Relaxed structures: P63/mmc NiSb(10-10) on Fm-3m HfN(100)

4 cells of NiSb(10-10) on 8 of HfN(100), with [1-21-3] along [011]; the film is strained by +2.8% and −0.8% in the plane and −0.7% along its normal. The learned potential PET-MAD placed the film on the substrate, for up to three pairs of terminations. DFT then relaxed up to 6 Å on each side of the interface, with the rest of the substrate held and the rest of the film rigid, and the same atoms of each slab alone.

The interface (48 Hf, 48 N, 32 Ni and 32 Sb atoms), relaxed in r2SCAN+rVV10:
160
Lattice="-6.3839 0 0 -3.192 -12.7679 0 0 0 40.32" pbc="T T F"
N -6.377 -9.576 7.064
N -3.185 -9.576 7.064
N -6.377 -6.384 7.064
N -3.185 -6.384 7.064
N -6.377 -3.192 7.064
N -3.185 -3.192 7.064
N -6.377 0 7.064
N -3.185 0 7.064
Hf -7.975 -11.172 7.265
Hf -4.783 -11.172 7.265
Hf -7.975 -7.98 7.265
Hf -4.783 -7.98 7.265
Hf -4.783 -4.788 7.265
Hf -1.591 -4.788 7.265
Hf -4.783 -1.596 7.265
Hf -1.591 -1.596 7.265
N -7.976 -11.172 9.403
N -4.784 -11.172 9.403
Hf -6.382 -9.577 9.424
Hf -3.19 -9.577 9.424
N -7.976 -7.98 9.403
N -4.784 -7.98 9.403
Hf -6.382 -6.385 9.424
Hf -3.19 -6.385 9.424
N -4.784 -4.788 9.403
N -1.592 -4.788 9.403
Hf -6.382 -3.193 9.424
Hf -3.19 -3.193 9.424
N -4.784 -1.597 9.403
N -1.592 -1.597 9.403
Hf -6.382 -0.001 9.424
Hf -3.19 -0.001 9.424
Hf -7.98 -11.172 11.676
Hf -4.788 -11.172 11.676
N -6.384 -9.576 11.676
N -3.192 -9.576 11.676
Hf -7.98 -7.98 11.676
Hf -4.788 -7.98 11.676
N -6.384 -6.384 11.676
N -3.192 -6.384 11.676
Hf -4.788 -4.788 11.676
Hf -1.596 -4.788 11.676
N -6.384 -3.192 11.676
N -3.192 -3.192 11.676
Hf -4.788 -1.596 11.676
Hf -1.596 -1.596 11.676
N -3.192 0 11.676
N 0 0 11.676
N -7.979 -11.174 13.887
N -4.791 -11.172 13.886
N -7.98 -7.98 13.881
N -4.788 -7.98 13.884
N -4.786 -4.788 13.886
N -1.598 -4.786 13.887
N -4.792 -1.594 13.89
N -1.593 -1.598 13.89
Hf -6.383 -9.577 13.961
Hf -3.193 -9.577 13.968
Hf -6.383 -6.383 13.968
Hf -3.193 -6.383 13.961
Hf -6.386 -3.191 13.971
Hf -3.189 -3.19 13.974
Hf -6.382 -0.002 13.971
Hf -3.195 -0.002 13.974
Hf -7.984 -11.17 16.161
Hf -4.788 -11.179 16.167
N -6.383 -9.577 16.238
Hf -7.981 -7.98 16.155
Hf -4.788 -7.98 16.152
N -3.194 -6.384 16.238
Hf -4.789 -4.782 16.167
Hf -1.593 -4.79 16.161
Hf -4.782 -1.603 16.175
Hf -1.603 -1.59 16.175
N -6.387 -12.765 16.32
N -3.194 -9.575 16.318
N -6.383 -6.386 16.318
N -6.386 -3.19 16.283
N -3.189 -3.196 16.32
N -6.383 -0.003 16.283
N -4.775 -11.187 18.415
N -7.978 -11.132 18.361
Hf -6.391 -9.568 18.434
N -7.98 -7.981 18.413
N -4.789 -7.98 18.356
Hf -3.186 -6.393 18.434
N -4.802 -4.774 18.415
N -1.599 -4.829 18.36
N -4.773 -1.642 18.393
N -1.612 -1.552 18.394
Hf -6.403 -12.757 18.527
Hf -3.205 -12.76 18.486
Hf -3.198 -9.567 18.503
Hf -6.379 -6.393 18.503
Hf -6.372 -3.201 18.486
Hf -3.174 -3.204 18.526
Sb -8.372 -12.737 21.178
Sb -1.202 -3.233 21.178
Sb -5.986 -9.552 21.264
Sb -3.586 -6.419 21.264
Ni -6.196 -11.988 22.196
Ni -3.791 -8.81 22.247
Ni -5.782 -7.161 22.249
Ni -3.377 -3.983 22.197
Ni -5.394 -2.379 22.235
Ni -0.987 -0.823 22.236
Ni -8.185 -10.379 22.276
Ni -7.772 -5.592 22.274
Sb -4.002 -11.205 23.208
Sb -7.978 -7.986 23.215
Sb -5.571 -4.766 23.208
Sb -3.19 -1.602 23.209
Sb -7.17 -11.194 24.459
Sb -4.786 -7.986 24.467
Sb -2.402 -4.778 24.459
Sb -6.382 -1.602 24.458
Ni -9.373 -11.977 25.523
Ni -4.986 -10.386 25.516
Ni -6.981 -8.787 25.525
Ni -2.591 -7.186 25.524
Ni -4.587 -5.586 25.517
Ni -6.583 -3.995 25.523
Ni -2.191 -2.394 25.519
Ni -4.189 -0.81 25.518
Sb -2.791 -9.582 26.62
Sb -6.781 -6.39 26.62
Sb -4.387 -3.198 26.62
Sb -1.993 -0.006 26.62
Sb -5.983 -9.584 27.771
Sb -3.589 -6.391 27.771
Sb -1.195 -3.2 27.771
Sb -5.185 -0.008 27.771
Ni -6.189 -11.972 28.868
Ni -8.171 -10.387 28.868
Ni -3.795 -8.78 28.868
Ni -5.777 -7.195 28.868
Ni -1.401 -5.588 28.868
Ni -3.384 -4.003 28.868
Ni -5.391 -2.396 28.868
Ni -0.99 -0.811 28.868
Sb -3.988 -11.178 29.913
Sb -7.978 -7.987 29.913
Sb -5.584 -4.795 29.913
Sb -3.19 -1.603 29.913
Sb -7.182 -11.181 31.223
Sb -4.788 -7.989 31.223
Sb -2.394 -4.797 31.223
Sb -6.384 -1.605 31.223
Ni -3.026 -11.976 32.11
Ni -4.951 -10.387 32.112
Ni -7.016 -8.784 32.11
Ni -2.557 -7.195 32.112
Ni -4.622 -5.592 32.11
Ni -6.547 -4.003 32.112
Ni -2.228 -2.4 32.11
Ni -4.153 -0.811 32.112
Sb -2.792 -9.584 33.24
Sb -6.781 -6.391 33.24
Sb -4.388 -3.2 33.24
Sb -1.994 -0.008 33.24

The strained slab of P63/mmc NiSb(10-10) alone (32 Ni and 32 Sb atoms), relaxed in r2SCAN+rVV10:
64
Lattice="-6.3839 0 0 -3.192 -12.7679 0 0 0 25.6" pbc="T T F"
Sb -5.982 -9.586 6.757
Sb -3.589 -6.394 6.758
Sb -1.194 -3.202 6.757
Sb -5.184 -0.011 6.758
Ni -6.217 -11.979 7.886
Ni -8.142 -10.389 7.884
Ni -3.823 -8.787 7.886
Ni -5.748 -7.197 7.885
Ni -1.429 -5.595 7.887
Ni -3.354 -4.005 7.886
Ni -5.419 -2.405 7.888
Ni -0.96 -0.814 7.884
Sb -3.989 -11.184 8.774
Sb -7.978 -7.992 8.774
Sb -5.584 -4.8 8.775
Sb -3.191 -1.608 8.775
Sb -7.179 -11.18 10.083
Sb -4.784 -7.991 10.083
Sb -2.39 -4.797 10.082
Sb -6.381 -1.605 10.083
Ni -2.997 -11.975 11.129
Ni -4.977 -10.387 11.129
Ni -6.987 -8.781 11.13
Ni -2.584 -7.195 11.13
Ni -4.592 -5.592 11.128
Ni -6.574 -4.004 11.13
Ni -2.199 -2.398 11.129
Ni -4.18 -0.812 11.13
Sb -2.791 -9.585 12.224
Sb -6.78 -6.393 12.224
Sb -4.387 -3.2 12.224
Sb -1.993 -0.009 12.224
Sb -5.982 -9.586 13.375
Sb -3.588 -6.394 13.375
Sb -1.194 -3.202 13.375
Sb -5.184 -0.01 13.375
Ni -6.188 -11.974 14.472
Ni -8.171 -10.39 14.471
Ni -3.794 -8.782 14.472
Ni -5.777 -7.198 14.471
Ni -1.4 -5.59 14.472
Ni -3.383 -4.006 14.471
Ni -5.39 -2.398 14.472
Ni -0.989 -0.814 14.471
Sb -3.987 -11.181 15.517
Sb -7.977 -7.989 15.517
Sb -5.583 -4.797 15.517
Sb -3.189 -1.605 15.517
Sb -7.181 -11.184 16.827
Sb -4.787 -7.992 16.827
Sb -2.393 -4.8 16.827
Sb -6.383 -1.608 16.827
Ni -3.025 -11.979 17.714
Ni -4.951 -10.39 17.715
Ni -7.015 -8.787 17.714
Ni -2.557 -7.198 17.715
Ni -4.621 -5.595 17.714
Ni -6.546 -4.006 17.715
Ni -2.227 -2.403 17.714
Ni -4.153 -0.814 17.715
Sb -2.791 -9.586 18.843
Sb -6.781 -6.394 18.843
Sb -4.387 -3.202 18.843
Sb -1.993 -0.01 18.843
